Relaxed structures from a DFT study of CH3OH adsorbed on Ru(0001) precovered with 1.9 (EtCp) per nm²

They can include metastable forms and reference structures, such as a clean host or a free molecule. Learned potentials proposed many of the starting structures, and made any amorphous part.

A slab (C22H31ORu100), relaxed in rev-vdW-DF2 with the first 50 atoms held:
154
Lattice="13.5531 0 0 -6.7765 11.7373 0 0 0 25" pbc="T T F"
Ru 0 1.565 6
Ru 2.711 1.565 6
Ru 5.421 1.565 6
Ru 8.132 1.565 6
Ru 10.842 1.565 6
Ru -1.355 3.912 6
Ru 1.355 3.912 6
Ru 4.066 3.912 6
Ru 6.777 3.912 6
Ru 9.487 3.912 6
Ru -2.711 6.26 6
Ru 0 6.26 6
Ru 2.711 6.26 6
Ru 5.421 6.26 6
Ru 8.132 6.26 6
Ru -4.066 8.607 6
Ru -1.355 8.607 6
Ru 1.355 8.607 6
Ru 4.066 8.607 6
Ru 6.776 8.607 6
Ru -5.421 10.955 6
Ru -2.711 10.955 6
Ru 0 10.955 6
Ru 2.711 10.955 6
Ru 5.421 10.955 6
Ru 1.355 0.782 8.138
Ru 4.066 0.782 8.138
Ru 6.777 0.782 8.138
Ru 9.487 0.782 8.138
Ru 12.198 0.782 8.138
Ru 0 3.13 8.138
Ru 2.711 3.13 8.138
Ru 5.421 3.13 8.138
Ru 8.132 3.13 8.138
Ru 10.843 3.13 8.138
Ru -1.355 5.477 8.138
Ru 1.355 5.477 8.138
Ru 4.066 5.477 8.138
Ru 6.777 5.477 8.138
Ru 9.487 5.477 8.138
Ru -2.711 7.825 8.138
Ru 0 7.825 8.138
Ru 2.711 7.825 8.138
Ru 5.421 7.825 8.138
Ru 8.132 7.825 8.138
Ru -4.066 10.172 8.138
Ru -1.355 10.172 8.138
Ru 1.355 10.172 8.138
Ru 4.066 10.172 8.138
Ru 6.777 10.172 8.138
Ru 9.494 3.911 10.244
Ru 0.003 1.571 10.281
Ru 2.708 1.563 10.267
Ru 5.412 1.572 10.279
Ru 8.128 1.562 10.275
Ru 10.848 1.568 10.263
Ru -1.363 3.919 10.264
Ru 1.354 3.91 10.258
Ru 4.069 3.912 10.263
Ru 6.775 3.919 10.275
Ru -2.718 6.265 10.282
Ru -0.004 6.262 10.276
Ru 2.702 6.253 10.289
Ru 5.423 6.265 10.295
Ru 8.134 6.26 10.258
Ru -4.077 8.61 10.267
Ru -1.351 8.616 10.277
Ru 1.345 8.616 10.258
Ru 4.064 8.617 10.272
Ru 6.777 8.607 10.274
Ru 2.703 10.947 10.263
Ru -5.416 10.959 10.29
Ru -2.713 10.954 10.279
Ru -0.002 10.95 10.275
Ru 5.425 10.96 10.276
Ru 1.366 0.76 12.32
Ru 4.072 0.767 12.334
Ru 6.722 0.778 12.32
Ru 9.475 0.782 12.336
Ru 12.214 0.797 12.324
Ru 5.411 3.109 12.324
Ru 10.848 3.119 12.327
Ru -1.377 5.503 12.327
Ru 4.081 5.498 12.32
Ru -2.696 7.839 12.33
Ru -0.02 7.837 12.328
Ru 2.712 7.812 12.311
Ru 5.403 7.815 12.322
Ru 8.13 7.844 12.325
Ru -4.047 10.173 12.331
Ru -1.385 10.16 12.338
Ru -0.013 3.119 12.387
Ru 2.722 3.121 12.434
Ru 8.117 3.126 12.363
Ru 1.358 5.487 12.361
Ru 9.498 5.493 12.382
Ru 4.063 10.166 12.373
Ru 6.803 10.174 12.372
Ru 6.75 5.492 12.453
Ru 1.352 10.16 12.465
C 9.438 0.389 14.444
C 9.079 3.994 14.365
C 0.244 4.381 14.43
C 3.913 11.363 14.412
C 1.976 2.799 14.541
C 0.507 2.961 14.504
C 7.726 3.469 14.458
C 2.568 4.107 14.506
C 6.824 4.639 14.523
C 1.5 5.136 14.482
C 9.069 5.463 14.503
C 7.63 5.83 14.526
H 7.447 9.169 14.506
C 3.62 9.955 14.508
C 2.15 9.83 14.585
C 1.566 11.138 14.589
H 11.651 0.057 14.714
H 6.503 0.546 14.695
H 9.955 3.422 14.703
H -3.193 8.058 14.72
H -0.699 4.826 14.764
H -0.981 9.838 14.774
O 6.873 9.939 14.752
H 3.557 4.326 14.916
H 9.392 1.325 15.009
H 2.465 1.925 14.971
H -0.174 2.264 14.995
H 7.492 2.538 14.974
H 5.835 4.587 14.981
H 7.282 6.766 14.965
H 1.662 8.963 15.024
H 4.304 9.232 14.952
H 2.536 6.895 15.131
H 0.767 7.04 15.115
H -4.929 11.052 15.109
H -2.509 5.693 15.299
C 0.292 11.533 15.299
C 1.599 6.357 15.369
C 10.026 6.051 15.53
H 0.297 0.037 15.646
C -5.909 10.84 15.572
C -3.506 7.567 15.664
C -0.653 10.4 15.671
H -4.499 7.968 15.924
H 7.368 0.339 16.218
H -1.557 10.792 16.162
H -2.801 7.881 16.45
H -0.174 9.68 16.353
H 9.759 5.614 16.515
H -5.777 10.409 16.577
C 1.556 6.015 16.865
H 2.385 5.347 17.144
H 0.614 5.508 17.126
H 1.633 6.925 17.479

A slab (C22H31ORu100), relaxed in rev-vdW-DF2 with the first 50 atoms held:
154
Lattice="13.5531 0 0 -6.7765 11.7373 0 0 0 25" pbc="T T F"
Ru 0 1.565 6
Ru 2.711 1.565 6
Ru 5.421 1.565 6
Ru 8.132 1.565 6
Ru 10.842 1.565 6
Ru -1.355 3.912 6
Ru 1.355 3.912 6
Ru 4.066 3.912 6
Ru 6.777 3.912 6
Ru 9.487 3.912 6
Ru -2.711 6.26 6
Ru 0 6.26 6
Ru 2.711 6.26 6
Ru 5.421 6.26 6
Ru 8.132 6.26 6
Ru -4.066 8.607 6
Ru -1.355 8.607 6
Ru 1.355 8.607 6
Ru 4.066 8.607 6
Ru 6.776 8.607 6
Ru -5.421 10.955 6
Ru -2.711 10.955 6
Ru 0 10.955 6
Ru 2.711 10.955 6
Ru 5.421 10.955 6
Ru 1.355 0.782 8.138
Ru 4.066 0.782 8.138
Ru 6.777 0.782 8.138
Ru 9.487 0.782 8.138
Ru 12.198 0.782 8.138
Ru 0 3.13 8.138
Ru 2.711 3.13 8.138
Ru 5.421 3.13 8.138
Ru 8.132 3.13 8.138
Ru 10.843 3.13 8.138
Ru -1.355 5.477 8.138
Ru 1.355 5.477 8.138
Ru 4.066 5.477 8.138
Ru 6.777 5.477 8.138
Ru 9.487 5.477 8.138
Ru -2.711 7.825 8.138
Ru 0 7.825 8.138
Ru 2.711 7.825 8.138
Ru 5.421 7.825 8.138
Ru 8.132 7.825 8.138
Ru -4.066 10.172 8.138
Ru -1.355 10.172 8.138
Ru 1.355 10.172 8.138
Ru 4.066 10.172 8.138
Ru 6.777 10.172 8.138
Ru -0.003 1.561 10.235
Ru 2.709 1.563 10.261
Ru 5.427 1.567 10.274
Ru 8.13 1.574 10.263
Ru 10.835 1.572 10.277
Ru -1.351 3.919 10.279
Ru 1.36 3.909 10.283
Ru 4.069 3.914 10.286
Ru 6.786 3.906 10.272
Ru 9.473 3.915 10.261
Ru -2.702 6.269 10.261
Ru 0.003 6.267 10.282
Ru 2.712 6.263 10.266
Ru 5.422 6.267 10.285
Ru 8.133 6.259 10.264
Ru -4.063 8.605 10.274
Ru -1.36 8.614 10.267
Ru 1.352 8.609 10.261
Ru 4.072 8.612 10.27
Ru 6.779 8.609 10.289
Ru -5.42 10.957 10.271
Ru -2.713 10.961 10.283
Ru 0.004 10.955 10.274
Ru 2.711 10.951 10.283
Ru 5.423 10.952 10.279
Ru 12.175 0.749 12.325
Ru 4.102 0.774 12.324
Ru 6.756 0.795 12.331
Ru 9.489 0.77 12.319
Ru 5.441 3.128 12.331
Ru 10.838 3.123 12.333
Ru -1.352 5.513 12.324
Ru 1.355 5.471 12.313
Ru 4.098 5.466 12.322
Ru 6.747 5.479 12.317
Ru 8.15 7.844 12.322
Ru -2.733 7.855 12.332
Ru -4.055 10.145 12.331
Ru -1.399 10.189 12.329
Ru 4.114 10.201 12.331
Ru 6.778 10.169 12.328
Ru 1.363 0.771 12.372
Ru 0.016 3.131 12.366
Ru 2.748 3.145 12.436
Ru 9.472 5.504 12.376
Ru -0.013 7.822 12.423
Ru 2.705 7.814 12.38
Ru 5.444 7.835 12.376
Ru 1.348 10.188 12.355
Ru 8.128 3.13 12.501
C 0.34 1.807 14.404
C 10.581 4.632 14.384
C 2.517 8.979 14.439
C 1.633 1.123 14.485
C 2.647 2.204 14.5
C 0.524 3.25 14.468
C 10.524 3.176 14.45
C 1.987 3.482 14.517
C 9.241 5.173 14.499
C 0.666 7.533 14.531
C 2.145 7.589 14.507
C 0.177 8.886 14.488
C 1.316 9.826 14.477
C 9.094 2.828 14.571
C 8.31 4.027 14.644
H 5.53 6.643 14.59
H -0.577 1.306 14.735
H -2.081 5.21 14.666
O 5.357 7.609 14.699
H 5.907 2.497 14.833
H 3.494 9.347 14.769
H 3.642 2.041 14.917
H -0.807 9.181 14.861
H 8.767 1.883 15.001
H 11.287 2.596 14.974
H -0.177 3.896 15.003
H 2.425 4.377 14.964
H 6.421 4.963 15.029
H 9.046 6.124 14.999
H 0.119 6.713 14.999
H 2.777 6.834 14.976
H 7.377 8.047 15.118
H -5.786 10.926 15.136
H -4.034 11.12 15.087
H 0.463 11.712 15.066
H 2.233 11.618 15.166
C 1.303 11.054 15.361
C -4.973 11.638 15.361
C 7.077 4.203 15.5
C 6.369 8.188 15.547
H 6.158 9.264 15.592
C 6.254 2.955 15.78
H 6.84 2.193 16.316
H 5.373 3.2 16.392
H 7.417 4.642 16.46
H 6.307 7.747 16.554
C 1.808 0.245 16.857
C 1.206 10.713 16.855
H 2.636 0.927 17.106
H 0.267 10.185 17.08
H 0.868 0.737 17.153
H 2.039 10.064 17.166
H -4.852 11.075 17.468
H 1.237 11.625 17.471

A slab (C22H31ORu100), relaxed in rev-vdW-DF2 with the first 50 atoms held:
154
Lattice="13.5531 0 0 -6.7765 11.7373 0 0 0 25" pbc="T T F"
Ru 0 1.565 6
Ru 2.711 1.565 6
Ru 5.421 1.565 6
Ru 8.132 1.565 6
Ru 10.842 1.565 6
Ru -1.355 3.912 6
Ru 1.355 3.912 6
Ru 4.066 3.912 6
Ru 6.777 3.912 6
Ru 9.487 3.912 6
Ru -2.711 6.26 6
Ru 0 6.26 6
Ru 2.711 6.26 6
Ru 5.421 6.26 6
Ru 8.132 6.26 6
Ru -4.066 8.607 6
Ru -1.355 8.607 6
Ru 1.355 8.607 6
Ru 4.066 8.607 6
Ru 6.776 8.607 6
Ru -5.421 10.955 6
Ru -2.711 10.955 6
Ru 0 10.955 6
Ru 2.711 10.955 6
Ru 5.421 10.955 6
Ru 1.355 0.782 8.138
Ru 4.066 0.782 8.138
Ru 6.777 0.782 8.138
Ru 9.487 0.782 8.138
Ru 12.198 0.782 8.138
Ru 0 3.13 8.138
Ru 2.711 3.13 8.138
Ru 5.421 3.13 8.138
Ru 8.132 3.13 8.138
Ru 10.843 3.13 8.138
Ru -1.355 5.477 8.138
Ru 1.355 5.477 8.138
Ru 4.066 5.477 8.138
Ru 6.777 5.477 8.138
Ru 9.487 5.477 8.138
Ru -2.711 7.825 8.138
Ru 0 7.825 8.138
Ru 2.711 7.825 8.138
Ru 5.421 7.825 8.138
Ru 8.132 7.825 8.138
Ru -4.066 10.172 8.138
Ru -1.355 10.172 8.138
Ru 1.355 10.172 8.138
Ru 4.066 10.172 8.138
Ru 6.777 10.172 8.138
Ru -0.006 1.561 10.235
Ru 2.71 1.56 10.262
Ru 5.425 1.57 10.278
Ru 8.13 1.576 10.27
Ru 10.837 1.569 10.282
Ru -1.348 3.917 10.276
Ru 1.359 3.907 10.284
Ru 4.067 3.913 10.286
Ru 6.781 3.907 10.274
Ru 9.479 3.91 10.26
Ru -2.705 6.267 10.265
Ru 0.005 6.268 10.289
Ru 2.716 6.261 10.271
Ru 5.415 6.264 10.28
Ru 8.13 6.26 10.271
Ru -4.064 8.605 10.275
Ru -1.362 8.616 10.267
Ru 1.357 8.608 10.258
Ru 4.07 8.607 10.262
Ru 6.777 8.607 10.281
Ru 2.705 10.948 10.28
Ru -5.417 10.957 10.267
Ru -2.713 10.96 10.285
Ru 0.001 10.957 10.272
Ru 5.422 10.953 10.281
Ru 12.176 0.748 12.33
Ru 4.105 0.774 12.328
Ru 6.758 0.799 12.331
Ru 9.502 0.761 12.318
Ru 5.434 3.122 12.332
Ru -1.342 5.499 12.325
Ru 1.361 5.468 12.316
Ru 4.094 5.49 12.326
Ru 6.732 5.502 12.333
Ru 9.478 5.508 12.341
Ru 5.439 7.823 12.338
Ru -2.729 7.85 12.331
Ru 8.127 7.855 12.327
Ru -4.056 10.139 12.331
Ru 6.773 10.146 12.331
Ru -1.399 10.194 12.341
Ru 4.12 10.182 12.329
Ru 1.364 0.763 12.374
Ru 0.021 3.123 12.366
Ru 2.744 3.136 12.435
Ru 10.83 3.124 12.363
Ru -0.012 7.814 12.382
Ru 2.724 7.816 12.429
Ru 1.358 10.187 12.353
Ru 8.137 3.118 12.451
C 0.374 1.72 14.416
C 10.661 4.51 14.388
C 0.209 9.129 14.431
C 1.678 1.063 14.492
C 2.673 2.162 14.501
C 10.368 3.094 14.491
C 0.532 3.168 14.472
C 1.991 3.427 14.52
C 9.419 5.266 14.473
C 1.958 7.562 14.538
C 0.485 7.709 14.504
C 2.536 8.876 14.502
C 1.46 9.888 14.48
C 8.894 2.979 14.6
C 8.331 4.293 14.624
H 6.498 5.459 14.599
H 5.809 2.987 14.725
H -1.926 4.951 14.666
H -0.746 9.566 14.747
H 5.599 10.082 14.693
H -0.533 1.206 14.757
H 3.673 2.015 14.914
H 9.371 6.249 14.948
H 3.522 9.12 14.905
H 11.033 2.387 14.993
H -0.172 3.793 15.027
H 2.413 4.326 14.973
H 2.454 6.706 14.998
H -0.185 7.009 15.007
H -3.928 11.09 15.047
H 2.488 11.694 15
H 7.491 0.064 15.082
H 8.409 2.117 15.053
H -5.678 10.832 15.111
C 7.029 4.713 15.249
C 1.577 11.146 15.312
C -4.886 11.563 15.337
H 5.541 7.886 15.47
C 6.065 3.598 15.617
O 5.512 9.984 15.676
H 7.119 8.633 15.854
H 5.13 4.008 16.027
C 6.03 8.706 16.035
H 7.283 5.302 16.154
H 6.501 2.912 16.362
C 1.885 0.135 16.84
C 1.643 10.858 16.818
H 0.914 0.553 17.147
H 2.671 0.858 17.106
H 5.834 8.569 17.107
H 2.532 10.257 17.06
H 0.751 10.308 17.154
H 8.48 0.058 17.393
H -4.721 10.955 17.424

A slab (C22H31ORu100), relaxed in rev-vdW-DF2 with the first 50 atoms held:
154
Lattice="13.5531 0 0 -6.7765 11.7373 0 0 0 25" pbc="T T F"
Ru 0 1.565 6
Ru 2.711 1.565 6
Ru 5.421 1.565 6
Ru 8.132 1.565 6
Ru 10.842 1.565 6
Ru -1.355 3.912 6
Ru 1.355 3.912 6
Ru 4.066 3.912 6
Ru 6.777 3.912 6
Ru 9.487 3.912 6
Ru -2.711 6.26 6
Ru 0 6.26 6
Ru 2.711 6.26 6
Ru 5.421 6.26 6
Ru 8.132 6.26 6
Ru -4.066 8.607 6
Ru -1.355 8.607 6
Ru 1.355 8.607 6
Ru 4.066 8.607 6
Ru 6.776 8.607 6
Ru -5.421 10.955 6
Ru -2.711 10.955 6
Ru 0 10.955 6
Ru 2.711 10.955 6
Ru 5.421 10.955 6
Ru 1.355 0.782 8.138
Ru 4.066 0.782 8.138
Ru 6.777 0.782 8.138
Ru 9.487 0.782 8.138
Ru 12.198 0.782 8.138
Ru 0 3.13 8.138
Ru 2.711 3.13 8.138
Ru 5.421 3.13 8.138
Ru 8.132 3.13 8.138
Ru 10.843 3.13 8.138
Ru -1.355 5.477 8.138
Ru 1.355 5.477 8.138
Ru 4.066 5.477 8.138
Ru 6.777 5.477 8.138
Ru 9.487 5.477 8.138
Ru -2.711 7.825 8.138
Ru 0 7.825 8.138
Ru 2.711 7.825 8.138
Ru 5.421 7.825 8.138
Ru 8.132 7.825 8.138
Ru -4.066 10.172 8.138
Ru -1.355 10.172 8.138
Ru 1.355 10.172 8.138
Ru 4.066 10.172 8.138
Ru 6.777 10.172 8.138
Ru -0.006 1.561 10.235
Ru 2.709 1.56 10.264
Ru 5.425 1.57 10.278
Ru 8.13 1.576 10.271
Ru 10.837 1.569 10.282
Ru -1.349 3.917 10.275
Ru 1.36 3.907 10.281
Ru 4.066 3.913 10.287
Ru 6.781 3.907 10.274
Ru 9.478 3.91 10.26
Ru -2.705 6.267 10.265
Ru 0.005 6.268 10.289
Ru 2.716 6.261 10.271
Ru 5.415 6.264 10.28
Ru 8.13 6.26 10.271
Ru -4.064 8.606 10.275
Ru -1.362 8.615 10.267
Ru 1.357 8.608 10.258
Ru 4.07 8.607 10.262
Ru 6.777 8.607 10.281
Ru 2.705 10.948 10.28
Ru -5.418 10.957 10.268
Ru -2.713 10.96 10.285
Ru 0 10.957 10.272
Ru 5.422 10.953 10.282
Ru 12.176 0.748 12.331
Ru 4.104 0.774 12.327
Ru 6.758 0.799 12.331
Ru 9.502 0.761 12.319
Ru 5.433 3.122 12.332
Ru -1.342 5.499 12.325
Ru 1.36 5.468 12.316
Ru 4.094 5.49 12.327
Ru 6.731 5.501 12.333
Ru 9.478 5.509 12.341
Ru 5.44 7.823 12.338
Ru -2.729 7.851 12.331
Ru 8.127 7.854 12.327
Ru -4.056 10.139 12.331
Ru 6.773 10.145 12.331
Ru -1.399 10.194 12.34
Ru 4.12 10.181 12.33
Ru 1.364 0.763 12.38
Ru 0.02 3.124 12.361
Ru 2.743 3.136 12.437
Ru 10.829 3.124 12.361
Ru -0.011 7.814 12.384
Ru 2.724 7.816 12.428
Ru 1.357 10.188 12.352
Ru 8.137 3.118 12.452
C 0.381 1.696 14.417
C 10.662 4.514 14.385
C 0.212 9.126 14.434
C 1.695 1.067 14.5
C 2.67 2.184 14.508
C 0.51 3.149 14.466
C 10.37 3.097 14.49
C 1.962 3.435 14.519
C 9.419 5.268 14.473
C 1.973 7.573 14.538
C 0.499 7.709 14.506
C 2.541 8.892 14.498
C 1.457 9.895 14.479
C 8.897 2.981 14.601
C 8.333 4.294 14.625
H 6.499 5.46 14.609
H 5.812 2.988 14.73
H -1.925 4.957 14.662
H 5.607 10.106 14.696
H -0.519 1.169 14.757
H -0.746 9.556 14.751
H 3.67 2.058 14.926
H 9.371 6.251 14.948
H 3.526 9.144 14.897
H 11.037 2.391 14.991
H -0.205 3.758 15.025
H 2.366 4.346 14.965
H 2.476 6.723 15.002
H -0.165 7.003 15.009
H 2.476 11.709 14.988
H 7.479 0.068 15.08
H 8.413 2.119 15.054
H -5.615 10.821 15.116
H -3.872 11.124 15.067
C 7.031 4.713 15.256
C 1.57 11.155 15.306
C -4.845 11.573 15.347
H 5.511 7.916 15.499
C 6.07 3.596 15.624
O 5.524 10.016 15.681
H 7.109 8.636 15.848
H 5.136 4.004 16.037
C 6.025 8.732 16.045
H 7.289 5.299 16.161
H 6.509 2.909 16.366
C 1.906 0.15 16.849
C 1.648 10.874 16.813
H 0.921 0.541 17.147
H 2.668 0.897 17.118
H 5.844 8.611 17.122
H 2.543 10.281 17.052
H 0.762 10.317 17.157
H 8.48 0.076 17.384
H -4.678 10.978 17.438
